Relaxed structures from a DFT study of Gd on C's site in SiC (P63mc)

They can include metastable forms and reference structures, such as a clean host or a free molecule. Learned potentials proposed many of the starting structures, and made any amorphous part.

A periodic cell (C47GdSi48, charge +1), relaxed in DD-RSH-CAM:
96
Lattice="0 0 10.0772 9.2335 5.3309 0 0 10.6619 0" pbc="T T T"
Si 4.617 2.682 0.025
Si 3.082 5.341 0.025
Si 6.161 5.328 0.029
Si 4.627 7.991 0.018
Si 7.694 8.029 0.021
Si 6.165 10.672 0.03
Si 9.228 10.676 0.025
Si 7.679 13.335 0.027
Gd 0.587 10.578 1.177
C 1.518 2.637 1.888
C 4.594 2.668 1.903
C 3.057 5.322 1.897
C 6.122 5.335 1.906
C 1.528 8.005 1.906
C 4.598 7.987 1.898
C 7.625 8.072 1.902
C 3.099 10.642 1.91
C 6.132 10.67 1.902
C 9.226 10.665 1.904
C 7.654 13.269 1.909
Si 3.067 1.773 2.542
Si 1.523 4.429 2.514
Si 4.599 4.444 2.526
Si 3.075 7.085 2.519
Si 6.137 7.105 2.526
Si 4.638 9.757 2.52
Si 7.666 9.817 2.529
Si 6.125 12.427 2.527
Si 9.207 12.44 2.54
Si 7.684 15.081 2.558
Si 9.118 7.224 2.656
Si 1.846 9.58 2.91
C 4.609 4.438 4.418
C 1.54 4.452 4.405
C 0.006 7.118 4.437
C 3.084 7.099 4.42
C 6.158 7.109 4.423
C 4.64 9.768 4.417
C 7.694 9.794 4.422
C 3.072 12.431 4.435
C 6.143 12.437 4.42
C 7.678 4.432 4.481
C 9.223 7.147 4.529
C 1.604 9.74 4.681
Si 1.546 2.7 5.04
Si 4.619 2.67 5.045
Si 0.003 5.334 5.042
Si 3.08 5.325 5.041
Si 6.139 5.327 5.031
Si 9.224 5.334 5.021
Si 4.624 7.994 5.043
Si 6.163 10.671 5.049
Si 7.676 13.318 5.035
Si 1.562 7.933 5.115
Si 7.672 8.034 5.054
Si 3.157 10.67 5.1
C 1.557 2.721 6.907
C 4.622 2.676 6.938
C 0.003 5.333 6.937
C 3.075 5.336 6.937
C 6.111 5.332 6.916
C 4.616 8.001 6.933
C 7.669 8.051 6.926
C 3.15 10.667 6.946
C 6.158 10.673 6.94
C 7.668 13.3 6.917
C 9.224 5.342 7.036
C 1.562 7.95 6.967
Si 1.682 0.979 7.452
Si 7.54 6.318 7.489
Si 9.225 14.072 7.496
Si 3.099 3.577 7.572
Si 6.154 3.56 7.572
Si 1.543 6.189 7.598
Si 4.594 6.23 7.577
Si 3.093 8.883 7.569
Si 6.133 8.915 7.582
Si 9.232 8.9 7.566
Si 7.694 11.535 7.578
Si 4.656 11.577 7.59
Si 9.203 5.381 8.952
C 1.616 0.945 9.291
C 7.658 6.266 9.4
C 9.223 14.201 9.376
C 0.001 3.569 9.459
C 3.086 3.57 9.463
C 6.159 3.565 9.464
C 1.539 6.226 9.485
C 4.621 6.222 9.467
C 3.098 8.884 9.452
C 6.152 8.901 9.469
C 4.641 11.573 9.477
C 7.699 11.558 9.466
Si 3.13 10.651 10.05
Si 1.542 2.695 10.059
Si 1.559 8.011 10.072

A periodic cell (C47GdSi48, net moment 1 μB), relaxed in DD-RSH-CAM:
96
Lattice="0 0 10.0772 9.2335 5.3309 0 0 10.6619 0" pbc="T T T"
C 6.079 5.359 1.83
C 3.136 10.687 1.834
C 1.542 2.686 1.878
C 3.05 5.311 1.872
C 1.583 7.896 1.885
C 4.665 7.968 1.859
C 7.688 8.018 1.875
C 9.23 10.635 1.877
C 6.174 10.652 1.87
C 7.663 13.241 1.883
C 4.566 13.288 1.855
Gd 0.014 9.778 2.084
Si 3.039 1.768 2.499
Si 1.531 4.434 2.51
Si 4.546 4.411 2.494
Si 0.002 7.022 2.549
Si 3.143 7.049 2.526
Si 6.19 7.1 2.497
Si 9.227 7.12 2.539
Si 4.692 9.75 2.494
Si 7.692 9.765 2.508
Si 6.091 12.404 2.527
Si 6.868 4.023 2.812
Si 2.375 9.339 2.82
C 3.065 1.791 4.401
C 7.682 4.442 4.418
C 1.537 4.469 4.401
C 4.593 4.46 4.402
C 0 7.113 4.431
C 3.087 7.106 4.425
C 6.17 7.12 4.399
C 1.555 9.772 4.418
C 4.638 9.79 4.403
C 7.692 9.8 4.4
C 6.147 12.437 4.428
C 0.001 1.867 4.463
Si 0.001 0.075 4.989
Si 1.536 2.709 5.037
Si 4.607 2.68 5.029
Si -0.001 5.329 5.043
Si 4.63 8.008 5.028
Si 7.699 8.039 5.036
Si 3.065 5.338 5.051
Si 6.125 5.363 5.05
Si 1.54 7.981 5.077
Si 3.11 10.696 5.052
Si 6.168 10.67 5.051
Si 7.694 13.314 5.077
C 0 0.016 6.888
C 1.549 2.703 6.909
C 4.613 2.681 6.917
C -0.001 5.342 6.928
C 3.07 5.345 6.931
C 6.138 5.341 6.912
C 1.539 8.007 6.948
C 4.622 8.012 6.916
C 7.685 8.033 6.908
C 3.095 10.671 6.913
C 6.162 10.676 6.931
C 7.697 13.338 6.948
Si 1.563 0.927 7.495
Si 7.673 6.258 7.494
Si 0.001 3.565 7.551
Si 3.079 3.572 7.559
Si 6.149 3.566 7.553
Si 1.535 6.225 7.565
Si 4.606 6.237 7.551
Si 0.002 8.911 7.564
Si 3.087 8.897 7.552
Si 6.156 8.903 7.558
Si 4.629 11.569 7.551
Si 7.7 11.557 7.565
C 1.601 0.953 9.353
C 0.001 3.563 9.445
C 3.083 3.581 9.443
C 6.15 3.564 9.446
C 4.607 6.233 9.433
C 7.635 6.284 9.353
C 3.087 8.895 9.445
C 6.154 8.912 9.442
C 4.626 11.562 9.432
C 1.534 6.226 9.45
C 0.005 8.924 9.475
C 7.702 11.558 9.45
Si 0 0.181 9.875
Si 6.149 5.349 10.041
Si 3.081 10.679 10.04
Si 1.551 2.69 10.071
Si 4.598 2.668 10.065
Si 3.078 5.342 10.07
Si 1.558 7.995 10.059
Si 4.635 8 10.064
Si 7.683 8.021 10.07
Si 6.155 10.675 10.069
Si 9.232 10.666 10.072
Si 7.68 13.329 10.059

A periodic cell (C47GdSi48, charge -1), relaxed in DD-RSH-CAM:
96
Lattice="0 0 10.0772 9.2335 5.3309 0 0 10.6619 0" pbc="T T T"
Si 3.083 5.346 0.01
Si 6.149 10.676 0.008
Si 9.232 10.667 -0.001
C 6.117 5.358 1.82
C 4.695 7.956 1.841
C 3.102 10.697 1.822
C 4.547 13.283 1.845
C 1.538 2.697 1.879
C 3.068 5.323 1.886
C 1.564 7.895 1.871
C 7.693 8.023 1.875
C 9.229 10.632 1.879
C 6.151 10.655 1.881
C 7.676 13.234 1.872
Gd 0.013 9.78 2.044
Si 3.03 1.765 2.488
Si 1.544 4.447 2.507
Si 4.576 4.397 2.504
Si 0.001 7.023 2.539
Si 3.15 7.095 2.536
Si 6.2 7.093 2.485
Si 9.23 7.12 2.533
Si 4.645 9.726 2.507
Si 7.677 9.773 2.505
Si 6.082 12.428 2.537
Si 6.854 3.993 2.828
Si 2.39 9.318 2.836
C 3.063 1.787 4.396
C 7.686 4.443 4.427
C 1.535 4.469 4.401
C 4.585 4.457 4.415
C 0 7.114 4.428
C 3.087 7.095 4.44
C 6.17 7.115 4.395
C 1.546 9.774 4.426
C 4.649 9.79 4.417
C 7.693 9.799 4.4
C 6.146 12.427 4.438
C 0 1.863 4.46
Si -0.001 0.069 4.987
Si 1.537 2.708 5.029
Si 4.607 2.677 5.027
Si -0.001 5.33 5.038
Si 6.126 5.354 5.048
Si 4.628 8.008 5.025
Si 7.698 8.037 5.028
Si 3.11 10.688 5.048
Si 3.064 5.334 5.058
Si 1.544 7.982 5.076
Si 6.169 10.667 5.058
Si 7.69 13.315 5.076
C 0.001 0.019 6.889
C 1.55 2.705 6.904
C 4.612 2.679 6.919
C 0 5.344 6.927
C 3.069 5.344 6.939
C 6.137 5.34 6.912
C 1.539 8.005 6.949
C 4.624 8.011 6.918
C 7.686 8.035 6.903
C 3.096 10.672 6.912
C 6.167 10.677 6.939
C 7.699 13.337 6.95
Si 1.565 0.93 7.488
Si 0.002 3.566 7.548
Si 7.672 6.26 7.488
Si 3.08 3.574 7.562
Si 6.149 3.565 7.553
Si 1.536 6.224 7.57
Si 4.606 6.236 7.554
Si 0.003 8.913 7.565
Si 3.088 8.897 7.553
Si 6.158 8.905 7.56
Si 4.63 11.567 7.553
Si 7.7 11.556 7.571
C 1.602 0.962 9.341
C 7.634 6.291 9.343
C 0.002 3.565 9.442
C 3.081 3.585 9.444
C 6.149 3.563 9.445
C 4.61 6.232 9.433
C 3.089 8.896 9.445
C 6.157 8.916 9.44
C 4.625 11.562 9.431
C 1.535 6.225 9.453
C 0.004 8.929 9.469
C 7.701 11.556 9.453
Si 0.001 0.192 9.86
Si 6.156 5.349 10.042
Si 3.076 10.684 10.043
Si 1.551 2.693 10.073
Si 4.593 2.666 10.068
Si 1.558 7.995 10.062
Si 4.643 7.999 10.065
Si 7.683 8.024 10.071
Si 7.681 13.328 10.061

A periodic cell (C47GdSi48, charge +1, net moment 2 μB), relaxed in DD-RSH-CAM:
96
Lattice="0 0 10.0772 9.2335 5.3309 0 0 10.6619 0" pbc="T T T"
C 1.538 7.917 1.836
C 7.623 8.039 1.836
C 1.585 2.724 1.89
C 4.63 2.675 1.873
C 3.085 5.311 1.87
C 6.112 5.323 1.863
C 4.652 7.964 1.857
C 3.155 10.672 1.891
C 6.142 10.681 1.87
C 9.225 10.71 1.857
C 7.665 13.294 1.863
Gd 0.759 11.095 2.232
Si 3.149 1.818 2.55
Si 4.6 4.434 2.509
Si 7.608 4.392 2.468
Si 1.537 4.51 2.528
Si 3.123 7.043 2.498
Si 6.162 7.083 2.5
Si 4.677 9.741 2.528
Si 7.662 9.846 2.498
Si 6.138 12.431 2.509
Si 9.215 12.458 2.501
Si 9.168 8.043 2.815
Si 2.32 9.249 2.818
C 3.07 1.773 4.431
C 1.535 4.448 4.428
C 4.596 4.43 4.399
C 7.653 4.419 4.403
C 3.073 7.078 4.405
C 6.148 7.093 4.397
C 9.225 7.129 4.426
C 1.553 9.756 4.427
C 4.619 9.767 4.428
C 7.666 9.785 4.405
C 6.134 12.428 4.399
C 9.216 12.44 4.397
Si 4.617 2.666 5.044
Si 6.129 5.315 5.019
Si 9.184 5.303 5.021
Si 4.609 7.981 5.032
Si 9.216 10.663 5.033
Si 7.667 13.312 5.019
Si 1.553 2.677 5.084
Si 3.076 5.314 5.056
Si 1.524 7.945 5.06
Si 7.643 8.009 5.06
Si 3.095 10.67 5.085
Si 6.14 10.669 5.056
C 4.601 2.657 6.926
C 3.064 5.312 6.934
C 6.126 5.317 6.898
C 9.209 5.318 6.899
C 1.531 7.974 6.922
C 4.599 7.984 6.918
C 7.67 8.001 6.921
C 6.132 10.66 6.934
C 9.213 10.653 6.918
C 7.667 13.309 6.898
C 1.524 2.653 6.955
C 3.059 10.655 6.955
Si 6.142 3.546 7.543
Si 4.598 6.207 7.549
Si 7.646 6.219 7.507
Si 7.675 11.54 7.549
Si 9.208 14.175 7.508
Si 1.509 0.872 7.565
Si 3.069 3.542 7.566
Si 1.524 6.196 7.553
Si 3.066 8.868 7.556
Si 6.127 8.884 7.553
Si 9.213 8.883 7.556
Si 4.602 11.549 7.566
C 6.136 3.543 9.438
C 1.524 6.201 9.436
C 4.583 6.205 9.435
C 7.609 6.231 9.378
C 3.063 8.869 9.449
C 6.131 8.883 9.436
C 9.212 8.881 9.449
C 7.665 11.529 9.435
C 9.199 14.138 9.378
C 1.482 0.856 9.493
C 3.061 3.537 9.453
C 4.592 11.546 9.453
Si 9.073 5.24 9.89
Si 1.521 7.976 10.045
Si 7.667 7.993 10.045
Si 1.513 2.671 10.064
Si 4.6 2.657 10.067
Si 3.057 5.317 10.065
Si 6.108 5.322 10.056
Si 4.611 7.975 10.061
Si 3.07 10.637 10.064
Si 6.133 10.653 10.066
Si 9.212 10.669 10.062
Si 7.662 13.292 10.056

A periodic cell (C47GdSi48, charge +3), relaxed in DD-RSH-CAM:
96
Lattice="0 0 10.0772 9.2335 5.3309 0 0 10.6619 0" pbc="T T T"
Si 1.549 2.692 0.017
Si 0.015 5.339 0.021
Si 3.067 5.343 0.012
Si 1.567 8.009 0.013
Si 4.629 8.007 0.02
Si 7.72 8.016 0.003
Si 6.162 10.648 0.011
Si 3.102 10.656 0.018
Si 4.607 13.319 0.01
Gd 8.586 5.048 1.319
C 1.601 2.718 1.903
C 0.008 5.343 1.902
C 6.13 5.323 1.886
C 3.061 5.368 1.888
C 1.538 8.019 1.905
C 4.636 7.993 1.901
C 7.73 7.953 1.901
C 6.182 10.618 1.888
C 3.142 10.681 1.903
C 4.625 13.324 1.889
C 7.69 13.319 1.887
Si 4.534 4.442 2.519
Si 1.551 4.481 2.531
Si 0.013 7.113 2.55
Si 3.09 7.127 2.531
Si 4.651 9.762 2.53
Si 7.723 9.761 2.528
Si 3.103 12.448 2.535
Si 6.125 12.362 2.517
Si 6.163 7.11 2.552
Si 1.671 9.792 2.629
Si 0.116 1.899 2.657
Si 6.943 14.665 2.955
C 1.554 4.462 4.419
C 4.619 4.451 4.419
C 0.016 7.119 4.437
C 3.098 7.117 4.418
C 6.174 7.114 4.437
C 4.641 9.776 4.418
C 7.713 9.783 4.415
C 3.094 12.447 4.427
C 6.168 12.437 4.418
C 0.03 1.817 4.519
C 1.583 9.777 4.503
C 7.689 4.441 4.55
Si 0.017 5.332 5.048
Si 3.081 5.35 5.05
Si 1.572 7.986 5.05
Si 4.627 8.01 5.048
Si 0.04 10.682 5.03
Si 6.175 10.653 5.048
Si 4.627 13.331 5.05
Si 1.584 2.708 5.06
Si 6.115 5.369 5.1
Si 7.702 8.03 5.053
Si 3.132 10.675 5.053
Si 7.711 13.273 5.102
C 1.577 2.721 6.93
C 0.014 5.332 6.937
C 3.086 5.344 6.936
C 1.575 7.976 6.927
C 4.625 8.009 6.937
C 7.695 8.039 6.927
C 3.143 10.665 6.926
C 6.173 10.663 6.936
C 4.631 13.334 6.935
C 0.019 0.01 7.046
C 6.12 5.336 6.951
C 7.684 13.295 6.955
Si 1.714 0.99 7.489
Si 7.583 6.303 7.487
Si 0.018 8.746 7.497
Si 0.018 3.569 7.573
Si 3.114 3.587 7.58
Si 1.552 6.207 7.577
Si 4.59 6.247 7.574
Si 3.099 8.892 7.574
Si 6.152 8.902 7.576
Si 7.706 11.514 7.578
Si 4.662 11.563 7.578
Si 6.152 14.213 7.564
Si 0.069 10.7 8.97
C 1.593 0.922 9.417
C 7.681 6.228 9.385
C 0.004 8.88 9.405
C 0.016 3.561 9.465
C 3.089 3.568 9.468
C 6.149 3.55 9.452
C 1.539 6.238 9.467
C 4.6 6.239 9.461
C 3.09 8.895 9.466
C 6.172 8.877 9.467
C 4.634 11.55 9.467
C 7.705 11.534 9.466
Si 6.09 5.318 10.031
Si 7.66 13.292 10.041

A periodic cell (C47GdSi48, charge +2, atomic moments summing to 0.7 μB), relaxed in r2SCAN:
96
Lattice="0 0 10.0772 9.2335 5.3309 0 0 10.6619 0" pbc="T T T"
Si 1.543 2.676 0.021
Si 0.011 5.329 0.024
Si 3.072 5.331 0.023
Si 4.627 7.997 0.023
Si 7.709 8.009 -0.001
Si 3.095 10.648 0.021
Si 6.158 10.645 0.023
Si 4.609 13.316 0.016
Gd 8.737 15.691 1.13
C 1.588 2.703 1.906
C 0.013 5.338 1.902
C 3.078 5.348 1.897
C 6.154 5.316 1.902
C 1.532 8.022 1.896
C 4.636 7.994 1.902
C 7.718 7.97 1.897
C 6.177 10.642 1.897
C 3.141 10.674 1.906
C 4.628 13.327 1.896
C 7.686 13.322 1.902
Si 4.592 4.438 2.523
Si 1.554 4.465 2.533
Si 0.008 7.112 2.545
Si 3.089 7.119 2.524
Si 6.169 7.103 2.545
Si 4.652 9.765 2.532
Si 7.715 9.767 2.525
Si 3.102 12.446 2.534
Si 6.145 12.409 2.522
Si 0.088 1.842 2.638
Si 1.647 9.807 2.641
Si 7.364 14.906 2.901
C 1.542 4.45 4.421
C 4.604 4.436 4.42
C 3.088 7.102 4.412
C 6.163 7.093 4.436
C 4.631 9.761 4.42
C 7.701 9.774 4.413
C 3.083 12.434 4.428
C 6.149 12.42 4.419
C 9.23 12.442 4.436
C 0.013 1.795 4.51
C 1.568 9.765 4.511
C 7.639 15.066 4.665
Si 0.004 5.324 5.047
Si 3.074 5.332 5.046
Si 1.562 7.972 5.042
Si 4.619 7.993 5.046
Si 7.692 8.017 5.043
Si 6.161 10.646 5.046
Si 0.011 10.66 5.043
Si 4.618 13.321 5.048
Si 1.565 2.689 5.052
Si 6.089 5.337 5.107
Si 3.119 10.661 5.052
Si 7.672 13.256 5.106
C 1.566 2.706 6.925
C 0.005 5.321 6.938
C 3.082 5.331 6.938
C 1.574 7.959 6.913
C 4.617 7.994 6.938
C 7.687 8.034 6.914
C 3.134 10.654 6.925
C 6.164 10.654 6.938
C 4.624 13.324 6.937
C 6.1 5.329 6.955
C 0.013 10.662 7.028
C 7.67 13.269 6.955
Si 7.562 6.301 7.477
Si 0.011 8.717 7.475
Si 1.708 11.64 7.49
Si 0.01 3.557 7.569
Si 3.106 3.573 7.579
Si 1.548 6.193 7.573
Si 4.585 6.233 7.589
Si 3.092 8.88 7.568
Si 6.144 8.894 7.572
Si 7.697 11.505 7.588
Si 4.654 11.553 7.579
Si 6.148 14.204 7.567
Si 0.052 10.685 8.924
C 7.659 6.246 9.34
C 0.012 8.828 9.336
C 1.587 11.571 9.406
C 0.012 3.552 9.462
C 3.084 3.556 9.468
C 1.542 6.218 9.465
C 4.604 6.225 9.476
C 3.089 8.885 9.461
C 6.163 8.877 9.464
C 4.628 11.544 9.469
C 7.699 11.524 9.476
C 6.148 14.204 9.451
Si 7.664 13.29 10.049
Si 6.116 5.312 10.051
Si 1.563 7.992 10.074
